Relaxed structures: P63mc BeO(0001)A on Pnma NdGaO3(110)

8 cells of BeO(0001)A on 1 of NdGaO3(110), with [11-20] along [001]; the film is strained by +1.7% and +0.9% in the plane and −0.3% along its normal. The learned potential PET-MAD placed the film on the substrate, for up to three pairs of terminations. DFT then relaxed up to 6 Å on each side of the interface, with the rest of the substrate held and the rest of the film rigid, and the same atoms of each slab alone.

The interface (72 Be, 18 Ga, 18 Nd and 126 O atoms), relaxed in r2SCAN+rVV10:
234
Lattice="5.4229 0 0 0 9.4709 0 0 0 53.76" pbc="T T F"
O 2.626 8.826 6.868
Nd 2.816 1.594 7.233
O 5.228 1.538 7.437
O 3.669 3.821 7.596
Ga 5.256 3.187 8.431
Ga 2.734 7.979 8.403
O 1.597 2.389 9.134
Nd 0.059 0.197 9.404
O 0.366 4.743 9.442
O 3.882 6.921 9.363
O 1.235 7.53 9.423
O 3.055 0.134 9.459
Nd 2.768 4.691 9.54
O 4.287 2.499 9.929
Ga 0.015 6.382 10.412
Ga 2.708 1.701 10.666
O 1.177 0.795 11.401
Nd 2.7 8.044 11.563
O 2.367 3.314 11.695
O 4.204 5.38 11.665
O 1.494 5.946 11.721
O 5.102 7.997 11.674
Nd 5.407 3.243 11.871
O 3.865 0.953 12.066
Ga 0 0.12 12.848
Ga 2.712 4.855 12.848
O 1.566 8.648 13.601
Nd 0.056 6.565 13.77
O 0.434 1.743 13.891
O 3.857 3.662 13.952
O 1.146 4.45 13.984
O 3.145 6.369 14.045
Nd 2.768 1.547 14.166
O 4.277 8.935 14.335
Ga 0 3.257 15.088
Ga 2.712 7.992 15.088
O 1.146 7.05 15.84
Nd 2.655 4.967 16.009
O 2.278 0.145 16.13
O 4.277 2.064 16.191
O 1.566 2.851 16.223
O 4.989 4.77 16.284
Nd 5.367 9.419 16.406
O 3.857 7.336 16.575
Ga 2.712 1.658 17.327
Ga 0 6.394 17.327
O 1.566 5.451 18.079
Nd 0.056 3.369 18.248
O 3.857 0.465 18.43
O 0.434 8.017 18.37
O 1.146 1.253 18.463
O 3.145 3.172 18.523
Nd 2.768 7.821 18.645
O 4.277 5.738 18.814
Ga 0 0.06 19.566
Ga 2.712 4.795 19.566
O 1.146 3.853 20.319
Nd 2.655 1.77 20.487
O 2.278 6.419 20.609
O 4.277 8.338 20.67
O 1.566 9.125 20.702
O 4.989 1.573 20.763
Nd 5.367 6.222 20.884
O 3.857 4.139 21.053
Ga 5.408 3.192 21.805
Ga 2.719 7.936 21.791
O 1.512 2.205 22.566
Nd 0.072 0.107 22.826
O 0.414 4.817 22.895
O 3.888 6.755 22.878
O 1.198 7.495 22.922
O 3.141 9.439 22.973
Nd 2.756 4.7 23.073
O 4.234 2.666 23.258
Ga 2.764 1.613 23.888
Ga 0.003 6.36 24.12
O 5.035 8.042 24.939
O 1.399 0.624 24.992
Nd 2.7 7.985 25.001
O 2.264 3.145 25.107
O 4.146 5.245 25.141
O 1.618 5.92 25.125
O 4.072 1.072 25.274
Nd 5.312 3.206 25.422
Ga 2.61 4.694 26.188
Ga 5.361 9.362 26.257
Nd 2.591 1.443 26.944
O 0.195 1.61 27.333
O 3.801 3.665 27.314
O 1.349 8.626 27.289
O 3.886 8.831 27.337
O 1.214 4.293 27.365
Be 5.418 1.661 28.841
Be 3.986 3.876 28.8
Be 1.228 4.019 28.834
Be 1.295 8.656 28.794
Be 3.978 8.717 28.83
Be 5.351 6.376 29.188
Be 2.629 6.381 29.262
O 3.989 5.586 29.45
O 4.002 0.864 29.539
O 5.344 3.215 29.506
O 2.642 7.917 29.53
O 5.339 7.918 29.499
O 1.313 0.815 29.561
O 2.603 3.205 29.571
O 1.275 5.625 29.564
Be 2.641 1.639 29.742
Be 5.346 3.21 31.1
Be 5.345 7.948 31.127
Be 2.638 7.968 31.144
Be 1.218 0.785 31.168
Be 4.074 0.801 31.16
Be 2.624 3.307 31.172
Be 1.27 5.573 31.192
Be 3.999 5.558 31.156
O 2.642 1.631 31.631
O 5.356 1.631 31.712
O 1.268 4.015 31.714
O 3.994 4.014 31.7
O 2.644 6.364 31.689
O 5.337 6.366 31.691
O 1.273 8.72 31.709
O 4 8.733 31.702
Be 2.636 1.63 33.336
Be 5.348 1.63 33.336
Be 1.281 3.998 33.336
Be 3.992 3.998 33.336
Be 2.636 6.365 33.336
Be 5.348 6.365 33.336
Be 1.281 8.733 33.336
Be 3.992 8.733 33.336
O 1.28 0.838 33.861
O 3.991 0.838 33.861
O 2.636 3.205 33.861
O 5.347 3.205 33.861
O 1.28 5.573 33.861
O 3.991 5.573 33.861
O 2.636 7.941 33.861
O 5.347 7.941 33.861
Be 1.28 0.839 35.512
Be 3.991 0.839 35.512
Be 2.636 3.207 35.512
Be 5.347 3.207 35.512
Be 1.28 5.575 35.512
Be 3.991 5.575 35.512
Be 2.636 7.943 35.512
Be 5.347 7.943 35.512
O 2.637 1.632 36.038
O 5.348 1.632 36.038
O 1.281 3.999 36.038
O 3.992 3.999 36.038
O 2.637 6.367 36.038
O 5.348 6.367 36.038
O 1.281 8.735 36.038
O 3.992 8.735 36.038
Be 2.636 1.63 37.688
Be 5.348 1.63 37.688
Be 1.281 3.998 37.688
Be 3.992 3.998 37.688
Be 2.636 6.365 37.688
Be 5.348 6.365 37.688
Be 1.281 8.733 37.688
Be 3.992 8.733 37.688
O 1.28 0.838 38.214
O 3.991 0.838 38.214
O 2.636 3.205 38.214
O 5.347 3.205 38.214
O 1.28 5.573 38.214
O 3.991 5.573 38.214
O 2.636 7.941 38.214
O 5.347 7.941 38.214
Be 1.28 0.839 39.865
Be 3.991 0.839 39.865
Be 2.636 3.207 39.865
Be 5.347 3.207 39.865
Be 1.28 5.575 39.865
Be 3.991 5.575 39.865
Be 2.636 7.943 39.865
Be 5.347 7.943 39.865
O 2.637 1.632 40.39
O 5.348 1.632 40.39
O 1.281 3.999 40.39
O 3.992 3.999 40.39
O 2.637 6.367 40.39
O 5.348 6.367 40.39
O 1.281 8.735 40.39
O 3.992 8.735 40.39
Be 2.636 1.63 42.04
Be 5.348 1.63 42.04
Be 1.281 3.998 42.04
Be 3.992 3.998 42.04
Be 2.636 6.365 42.04
Be 5.348 6.365 42.04
Be 1.281 8.733 42.04
Be 3.992 8.733 42.04
O 1.28 0.838 42.566
O 3.991 0.838 42.566
O 2.636 3.205 42.566
O 5.347 3.205 42.566
O 1.28 5.573 42.566
O 3.991 5.573 42.566
O 2.636 7.941 42.566
O 5.347 7.941 42.566
Be 1.31 0.857 44.201
Be 3.961 0.857 44.201
Be 2.636 3.172 44.202
Be 5.347 3.207 44.205
Be 1.25 5.592 44.201
Be 4.022 5.593 44.201
Be 2.636 7.942 44.205
Be 5.347 7.908 44.202
O 2.636 1.632 44.701
O 1.265 3.99 44.75
O 5.348 6.368 44.701
O 3.977 8.726 44.75
O 5.348 1.649 44.75
O 4.007 3.991 44.751
O 2.636 6.385 44.75
O 1.296 8.726 44.751
Be 5.347 1.335 46.322
Be 1.531 4.141 46.326
Be 3.746 4.14 46.327
Be 2.635 6.07 46.322
Be 1.035 8.876 46.327
Be 4.242 8.877 46.326
Be 2.636 1.629 46.437
Be 5.347 6.365 46.437
O 1.281 0.835 46.83
O 3.991 0.834 46.83
O 2.638 3.205 46.833
O 1.279 5.569 46.83
O 3.992 5.57 46.83
O 5.35 7.941 46.833

The strained slab of P63mc BeO(0001)A alone (72 Be and 72 O atoms), relaxed in r2SCAN+rVV10:
144
Lattice="5.4229 0 0 0 9.4709 0 0 0 32" pbc="T T F"
O 5.342 0.022 6.516
O 2.632 4.757 6.516
Be 5.343 1.343 7.482
Be 1.481 4.097 7.489
Be 3.782 4.097 7.489
Be 2.632 6.078 7.481
Be 1.07 8.832 7.489
Be 4.192 8.832 7.489
O 5.344 3.2 7.831
O 2.631 7.936 7.832
Be 2.631 1.615 8.09
Be 5.343 6.351 8.09
O 1.316 0.846 8.245
O 3.947 0.846 8.245
O 2.631 3.139 8.247
O 1.236 5.582 8.245
O 4.028 5.582 8.245
O 5.343 7.875 8.248
Be 5.343 3.195 9.627
Be 2.632 7.931 9.627
Be 1.257 0.815 9.851
Be 4.006 0.815 9.851
Be 2.632 3.213 9.851
Be 1.294 5.551 9.851
Be 3.969 5.551 9.851
Be 5.343 7.948 9.852
O 5.343 1.634 10.328
O 1.262 3.977 10.328
O 4.001 3.977 10.328
O 2.632 6.37 10.328
O 1.289 8.713 10.328
O 3.974 8.713 10.328
O 2.632 1.617 10.366
O 5.343 6.352 10.366
Be 2.632 1.615 11.976
Be 5.343 1.615 11.976
Be 1.276 3.982 11.976
Be 3.988 3.982 11.976
Be 2.632 6.35 11.976
Be 5.343 6.35 11.976
Be 1.276 8.718 11.976
Be 3.988 8.718 11.976
O 1.275 0.823 12.502
O 3.987 0.823 12.502
O 2.631 3.19 12.502
O 5.343 3.19 12.502
O 1.275 5.558 12.502
O 3.987 5.558 12.502
O 2.631 7.926 12.502
O 5.343 7.926 12.502
Be 1.276 0.824 14.153
Be 3.987 0.824 14.153
Be 2.631 3.192 14.153
Be 5.343 3.192 14.153
Be 1.276 5.56 14.153
Be 3.987 5.56 14.153
Be 2.631 7.928 14.153
Be 5.343 7.928 14.153
O 2.632 1.617 14.678
O 5.343 1.617 14.678
O 1.276 3.984 14.678
O 3.988 3.984 14.678
O 2.632 6.352 14.678
O 5.343 6.352 14.678
O 1.276 8.72 14.678
O 3.988 8.72 14.678
Be 2.632 1.615 16.329
Be 5.343 1.615 16.329
Be 1.276 3.982 16.329
Be 3.988 3.982 16.329
Be 2.632 6.35 16.329
Be 5.343 6.35 16.329
Be 1.276 8.718 16.329
Be 3.988 8.718 16.329
O 1.275 0.823 16.855
O 3.987 0.823 16.855
O 2.631 3.19 16.855
O 5.343 3.19 16.855
O 1.275 5.558 16.855
O 3.987 5.558 16.855
O 2.631 7.926 16.855
O 5.343 7.926 16.855
Be 1.276 0.824 18.506
Be 3.987 0.824 18.506
Be 2.631 3.192 18.506
Be 5.343 3.192 18.506
Be 1.276 5.56 18.506
Be 3.987 5.56 18.506
Be 2.631 7.928 18.506
Be 5.343 7.928 18.506
O 2.632 1.617 19.031
O 5.343 1.617 19.031
O 1.276 3.984 19.031
O 3.988 3.984 19.031
O 2.632 6.352 19.031
O 5.343 6.352 19.031
O 1.276 8.72 19.031
O 3.988 8.72 19.031
Be 2.632 1.615 20.681
Be 5.343 1.615 20.681
Be 1.276 3.982 20.681
Be 3.988 3.982 20.681
Be 2.632 6.35 20.681
Be 5.343 6.35 20.681
Be 1.276 8.718 20.681
Be 3.988 8.718 20.681
O 1.275 0.823 21.207
O 3.987 0.823 21.207
O 2.631 3.19 21.207
O 5.343 3.19 21.207
O 1.275 5.558 21.207
O 3.987 5.558 21.207
O 2.631 7.926 21.207
O 5.343 7.926 21.207
Be 1.306 0.842 22.841
Be 3.957 0.842 22.842
Be 2.631 3.157 22.843
Be 5.343 3.192 22.846
Be 1.245 5.577 22.842
Be 4.017 5.577 22.841
Be 2.631 7.927 22.846
Be 5.342 7.893 22.843
O 2.632 1.617 23.341
O 5.343 6.353 23.341
O 5.343 1.634 23.391
O 1.261 3.975 23.39
O 4.003 3.975 23.392
O 2.632 6.37 23.391
O 1.291 8.711 23.392
O 3.972 8.71 23.39
Be 5.342 1.319 24.963
Be 1.526 4.126 24.967
Be 3.742 4.125 24.968
Be 2.631 6.055 24.963
Be 1.03 8.861 24.968
Be 4.238 8.862 24.967
Be 2.631 1.614 25.078
Be 5.343 6.35 25.078
O 1.276 0.819 25.47
O 3.986 0.819 25.471
O 2.633 3.19 25.474
O 1.274 5.554 25.471
O 3.988 5.555 25.47
O 5.345 7.926 25.474

The interface (72 Be, 18 Ga, 18 Nd and 126 O atoms), relaxed in r2SCAN+rVV10:
234
Lattice="5.4229 0 0 0 9.4709 0 0 0 53.76" pbc="T T F"
Nd 0.042 6.434 7.149
O 2.312 6.584 7.054
O 4.404 4.269 7.203
O 4.538 8.523 7.255
Ga 2.928 7.954 8.13
Ga 0.01 3.343 8.33
O 1.423 2.281 8.727
Nd 5.418 0.203 9.125
Nd 2.863 4.743 9.247
O 2.991 0.046 9.296
O 0.522 4.912 9.28
O 3.942 6.831 9.32
O 1.18 7.604 9.26
O 4.207 2.586 9.551
Ga 2.656 1.703 10.311
Ga 0.067 6.441 10.409
O 1.176 0.825 11.196
Nd 2.677 8.127 11.332
O 2.341 3.347 11.368
O 4.272 5.311 11.516
O 5.083 8.018 11.541
O 1.561 6.011 11.573
Nd 5.378 3.17 11.681
O 3.895 1.03 11.805
Ga 0 0.12 12.648
Ga 2.712 4.855 12.648
O 1.566 8.648 13.401
Nd 0.056 6.565 13.569
O 0.434 1.743 13.691
O 3.857 3.662 13.752
O 1.146 4.45 13.784
O 3.145 6.369 13.845
Nd 2.768 1.547 13.966
O 4.277 8.935 14.135
Ga 0 3.257 14.888
Ga 2.712 7.992 14.888
O 1.146 7.05 15.64
Nd 2.655 4.967 15.809
O 2.278 0.145 15.93
O 4.277 2.064 15.991
O 1.566 2.851 16.023
O 4.989 4.77 16.084
Nd 5.367 9.419 16.206
O 3.857 7.336 16.375
Ga 2.712 1.658 17.127
Ga 0 6.394 17.127
O 1.566 5.451 17.879
Nd 0.056 3.369 18.048
O 3.857 0.465 18.23
O 0.434 8.017 18.169
O 1.146 1.253 18.262
O 3.145 3.172 18.323
Nd 2.768 7.821 18.445
O 4.277 5.738 18.614
Ga 0 0.06 19.366
Ga 2.712 4.795 19.366
O 1.146 3.853 20.119
Nd 2.655 1.77 20.287
O 2.278 6.419 20.409
O 4.277 8.338 20.47
O 1.566 9.125 20.502
O 4.989 1.573 20.563
Nd 5.367 6.222 20.684
O 3.857 4.139 20.853
Ga 5.42 3.181 21.603
Ga 2.725 7.943 21.651
O 1.542 2.195 22.376
Nd 0.07 0.168 22.553
O 0.43 4.796 22.64
O 3.886 6.714 22.634
O 1.147 7.529 22.698
Nd 2.757 4.653 22.881
O 3.15 9.412 22.948
O 4.257 2.571 23.079
Ga 0.013 6.353 23.726
Ga 2.73 1.618 23.907
O 1.185 0.672 24.746
O 2.25 3.288 24.797
O 4.245 5.212 24.92
O 4.989 7.851 24.905
O 1.49 5.965 24.969
Nd 2.614 8.114 25.103
Nd 5.326 3.076 25.164
O 4.001 1.125 25.382
Ga 5.29 9.398 25.97
Ga 2.646 4.651 26.098
Nd 5.301 6.331 26.724
O 3.974 3.739 27.146
O 1.114 4.179 27.134
O 1.23 8.625 27.077
O 2.896 6.261 27.158
O 4.069 8.598 27.19
Be 3.955 3.9 28.632
Be 1.272 4.009 28.624
Be 1.297 8.656 28.599
Be 2.708 6.245 28.661
Be 4.008 8.657 28.67
Be 2.653 1.519 29.004
Be 5.356 1.521 29.092
O 1.293 2.31 29.276
O 2.637 4.684 29.332
O 1.292 7.057 29.33
O 2.639 9.45 29.317
O 5.375 9.454 29.344
O 4 2.285 29.35
O 5.33 4.704 29.382
O 4.02 7.076 29.401
Be 5.361 6.272 29.547
Be 2.646 4.693 30.917
Be 2.646 9.426 30.944
Be 1.303 2.347 30.972
Be 3.994 2.337 30.996
Be 5.351 4.602 30.985
Be 1.375 7.109 30.965
Be 3.942 7.112 30.999
Be 5.369 9.406 30.957
O 5.371 6.276 31.446
O 2.643 1.54 31.502
O 5.367 1.542 31.498
O 1.294 3.89 31.517
O 3.995 3.89 31.526
O 2.651 6.274 31.529
O 1.304 8.643 31.518
O 4 8.655 31.525
Be 2.65 1.54 33.15
Be 5.362 1.54 33.15
Be 1.294 3.908 33.15
Be 4.006 3.908 33.15
Be 2.65 6.276 33.15
Be 5.362 6.276 33.15
Be 1.294 8.643 33.15
Be 4.006 8.643 33.15
O 1.294 2.332 33.675
O 4.005 2.332 33.675
O 2.649 4.7 33.675
O 5.361 4.7 33.675
O 1.294 7.068 33.675
O 4.005 7.068 33.675
O 2.649 9.435 33.675
O 5.361 9.435 33.675
Be 1.294 2.33 35.326
Be 4.005 2.33 35.326
Be 2.65 4.698 35.326
Be 5.361 4.698 35.326
Be 1.294 7.066 35.326
Be 4.005 7.066 35.326
Be 2.65 9.434 35.326
Be 5.361 9.434 35.326
O 2.65 1.538 35.852
O 5.362 1.538 35.852
O 1.295 3.906 35.852
O 4.006 3.906 35.852
O 2.65 6.274 35.852
O 5.362 6.274 35.852
O 1.295 8.642 35.852
O 4.006 8.642 35.852
Be 2.65 1.54 37.502
Be 5.362 1.54 37.502
Be 1.294 3.908 37.502
Be 4.006 3.908 37.502
Be 2.65 6.276 37.502
Be 5.362 6.276 37.502
Be 1.294 8.643 37.502
Be 4.006 8.643 37.502
O 1.294 2.332 38.028
O 4.005 2.332 38.028
O 2.649 4.7 38.028
O 5.361 4.7 38.028
O 1.294 7.068 38.028
O 4.005 7.068 38.028
O 2.649 9.435 38.028
O 5.361 9.435 38.028
Be 1.294 2.33 39.679
Be 4.005 2.33 39.679
Be 2.65 4.698 39.679
Be 5.361 4.698 39.679
Be 1.294 7.066 39.679
Be 4.005 7.066 39.679
Be 2.65 9.434 39.679
Be 5.361 9.434 39.679
O 2.65 1.538 40.204
O 5.362 1.538 40.204
O 1.295 3.906 40.204
O 4.006 3.906 40.204
O 2.65 6.274 40.204
O 5.362 6.274 40.204
O 1.295 8.642 40.204
O 4.006 8.642 40.204
Be 2.65 1.54 41.854
Be 5.362 1.54 41.854
Be 1.294 3.908 41.854
Be 4.006 3.908 41.854
Be 2.65 6.276 41.854
Be 5.362 6.276 41.854
Be 1.294 8.643 41.854
Be 4.006 8.643 41.854
O 1.294 2.332 42.38
O 4.005 2.332 42.38
O 2.649 4.7 42.38
O 5.361 4.7 42.38
O 1.294 7.068 42.38
O 4.005 7.068 42.38
O 2.649 9.435 42.38
O 5.361 9.435 42.38
Be 1.264 2.313 44.015
Be 4.035 2.313 44.015
Be 2.649 4.733 44.016
Be 5.361 4.699 44.019
Be 1.324 7.048 44.015
Be 3.975 7.049 44.015
Be 2.649 9.434 44.019
Be 5.361 9.468 44.016
O 5.362 1.537 44.515
O 2.65 6.273 44.515
O 2.65 1.521 44.564
O 1.279 3.915 44.564
O 4.021 3.915 44.565
O 5.361 6.256 44.564
O 1.31 8.65 44.565
O 3.99 8.651 44.564
Be 2.649 1.835 46.136
Be 1.545 3.764 46.14
Be 3.76 3.765 46.141
Be 5.36 6.571 46.136
Be 1.049 8.501 46.141
Be 4.256 8.5 46.14
Be 5.361 1.541 46.251
Be 2.649 6.276 46.251
O 1.293 2.336 46.644
O 4.006 2.335 46.644
O 2.652 4.7 46.647
O 1.295 7.071 46.644
O 4.004 7.072 46.644
O 5.363 9.435 46.647

The interface (72 Be, 18 Ga, 18 Nd and 126 O atoms), relaxed in r2SCAN+rVV10:
234
Lattice="5.4229 0 0 0 9.4709 0 0 0 53.76" pbc="T T F"
O 2.312 6.584 6.822
Nd 0.042 6.434 6.917
O 4.404 4.269 6.971
O 4.538 8.523 7.024
Ga 2.928 7.954 7.898
Ga 0.01 3.343 8.098
O 1.423 2.281 8.495
Nd 5.418 0.203 8.893
Nd 2.863 4.743 9.016
O 0.522 4.912 9.048
O 1.18 7.604 9.029
O 2.991 0.046 9.065
O 3.942 6.831 9.089
O 4.207 2.586 9.32
Ga 2.656 1.703 10.08
Ga 0.067 6.441 10.178
O 1.176 0.825 10.965
O 2.341 3.347 11.136
Nd 2.677 8.127 11.101
O 4.272 5.311 11.285
O 1.561 6.011 11.342
O 5.083 8.018 11.309
Nd 5.378 3.17 11.45
O 3.895 1.03 11.574
Ga 0 0.12 12.417
Ga 2.712 4.855 12.417
O 1.566 8.648 13.169
Nd 0.056 6.565 13.338
O 0.434 1.743 13.46
O 3.857 3.662 13.521
O 1.146 4.45 13.553
O 3.145 6.369 13.614
Nd 2.768 1.547 13.735
O 4.277 8.935 13.904
Ga 0 3.257 14.656
Ga 2.712 7.992 14.656
O 1.146 7.05 15.409
Nd 2.655 4.967 15.578
O 2.278 0.145 15.699
O 4.277 2.064 15.76
O 1.566 2.851 15.792
O 4.989 4.77 15.853
Nd 5.367 9.419 15.974
O 3.857 7.336 16.143
Ga 2.712 1.658 16.895
Ga 0 6.394 16.895
O 1.566 5.451 17.648
Nd 0.056 3.369 17.817
O 0.434 8.017 17.938
O 3.857 0.465 17.999
O 1.146 1.253 18.031
O 3.145 3.172 18.092
Nd 2.768 7.821 18.214
O 4.277 5.738 18.382
Ga 0 0.06 19.135
Ga 2.712 4.795 19.135
O 1.146 3.853 19.887
Nd 2.655 1.77 20.056
O 2.278 6.419 20.177
O 4.277 8.338 20.238
O 4.989 1.573 20.331
O 1.566 9.125 20.27
Nd 5.367 6.222 20.453
O 3.857 4.139 20.622
Ga 5.42 3.188 21.362
Ga 2.708 7.931 21.426
O 1.563 2.237 22.133
Nd 0.075 0.183 22.254
O 0.375 4.775 22.439
O 3.838 6.702 22.468
O 1.1 7.542 22.501
Nd 2.732 4.605 22.643
O 3.184 9.409 22.676
O 4.276 2.497 22.822
Ga 5.335 6.336 23.626
Ga 2.79 1.588 23.679
O 1.223 0.66 24.36
O 2.339 3.247 24.587
O 1.513 5.928 24.554
Nd 2.549 7.996 24.711
Nd 0.025 3.09 24.822
O 4.225 5.068 24.767
O 4.861 7.825 24.828
O 4.063 1.125 25.271
Ga 5.414 9.443 25.599
Ga 2.526 4.867 25.741
O 1.044 4.221 26.723
O 2.94 6.421 26.747
O 1.168 8.623 26.698
Nd 5.402 6.41 27.104
Be 1.321 4.036 28.338
Be 1.279 8.871 28.33
Be 2.71 6.394 28.373
Be 5.35 1.65 28.753
Be 3.966 4.022 28.838
O 1.375 5.626 28.848
O 5.326 8.047 28.842
Be 3.985 8.843 28.804
O 1.207 0.855 28.873
O 4.049 0.874 28.893
O 5.347 3.247 28.894
O 2.624 3.362 28.874
O 4.018 5.58 28.879
O 2.643 8.005 28.867
Be 1.323 0.879 30.452
Be 3.959 0.937 30.495
Be 2.59 3.232 30.459
Be 1.295 5.642 30.45
Be 4.032 5.673 30.505
Be 2.614 7.98 30.529
Be 5.383 7.975 30.48
Be 5.384 3.275 30.577
O 2.631 1.692 31.048
O 5.355 1.702 31.039
O 1.285 4.067 31.049
O 4.006 4.061 31.019
O 2.656 6.424 31.039
O 5.373 6.43 31.037
O 1.29 8.778 31.044
O 3.991 8.786 31.015
Be 2.646 1.689 32.675
Be 5.357 1.689 32.675
Be 1.29 4.056 32.675
Be 4.002 4.056 32.675
Be 2.646 6.424 32.675
Be 5.357 6.424 32.675
Be 1.29 8.792 32.675
Be 4.002 8.792 32.675
O 1.289 0.896 33.201
O 4.001 0.896 33.201
O 2.645 3.264 33.201
O 5.356 3.264 33.201
O 1.289 5.632 33.201
O 4.001 5.632 33.201
O 2.645 8 33.201
O 5.356 8 33.201
Be 1.29 0.898 34.852
Be 4.001 0.898 34.852
Be 2.645 3.266 34.852
Be 5.357 3.266 34.852
Be 1.29 5.634 34.852
Be 4.001 5.634 34.852
Be 2.645 8.001 34.852
Be 5.357 8.001 34.852
O 2.646 1.69 35.378
O 5.357 1.69 35.378
O 1.29 4.058 35.378
O 4.002 4.058 35.378
O 2.646 6.426 35.378
O 5.357 6.426 35.378
O 1.29 8.794 35.378
O 4.002 8.794 35.378
Be 2.646 1.689 37.028
Be 5.357 1.689 37.028
Be 1.29 4.056 37.028
Be 4.002 4.056 37.028
Be 2.646 6.424 37.028
Be 5.357 6.424 37.028
Be 1.29 8.792 37.028
Be 4.002 8.792 37.028
O 1.289 0.896 37.554
O 4.001 0.896 37.554
O 2.645 3.264 37.554
O 5.356 3.264 37.554
O 1.289 5.632 37.554
O 4.001 5.632 37.554
O 2.645 8 37.554
O 5.356 8 37.554
Be 1.29 0.898 39.205
Be 4.001 0.898 39.205
Be 2.645 3.266 39.205
Be 5.357 3.266 39.205
Be 1.29 5.634 39.205
Be 4.001 5.634 39.205
Be 2.645 8.001 39.205
Be 5.357 8.001 39.205
O 2.646 1.69 39.73
O 5.357 1.69 39.73
O 1.29 4.058 39.73
O 4.002 4.058 39.73
O 2.646 6.426 39.73
O 5.357 6.426 39.73
O 1.29 8.794 39.73
O 4.002 8.794 39.73
Be 2.646 1.689 41.38
Be 5.357 1.689 41.38
Be 1.29 4.056 41.38
Be 4.002 4.056 41.38
Be 2.646 6.424 41.38
Be 5.357 6.424 41.38
Be 1.29 8.792 41.38
Be 4.002 8.792 41.38
O 1.289 0.896 41.906
O 4.001 0.896 41.906
O 2.645 3.264 41.906
O 5.356 3.264 41.906
O 1.289 5.632 41.906
O 4.001 5.632 41.906
O 2.645 8 41.906
O 5.356 8 41.906
Be 1.29 0.898 43.522
Be 4.001 5.633 43.522
Be 4.001 0.892 43.556
Be 2.64 3.269 43.557
Be 5.362 3.268 43.557
Be 1.29 5.627 43.556
Be 2.651 8.004 43.557
Be 5.351 8.004 43.557
O 2.646 1.691 44.046
O 5.357 1.69 44.046
O 4.002 4.057 44.047
O 2.646 6.426 44.046
O 5.358 6.426 44.046
O 1.29 8.792 44.047
O 1.29 4.058 44.173
O 4.002 8.793 44.173
Be 0.031 1.628 45.658
Be 2.548 1.627 45.659
Be 4.002 4.166 45.659
Be 2.743 6.363 45.658
Be 5.26 6.363 45.659
Be 1.29 8.902 45.659
Be 1.289 4.054 45.908
Be 4.001 8.789 45.908
O 1.289 0.892 46.141
O 4 5.627 46.141
O 4 1.002 46.3
O 2.728 3.212 46.301
O 5.272 3.212 46.298
O 1.289 5.738 46.3
O 0.017 7.948 46.301
O 2.561 7.948 46.298
Be 4.001 2.478 46.847
Be 1.289 7.213 46.847
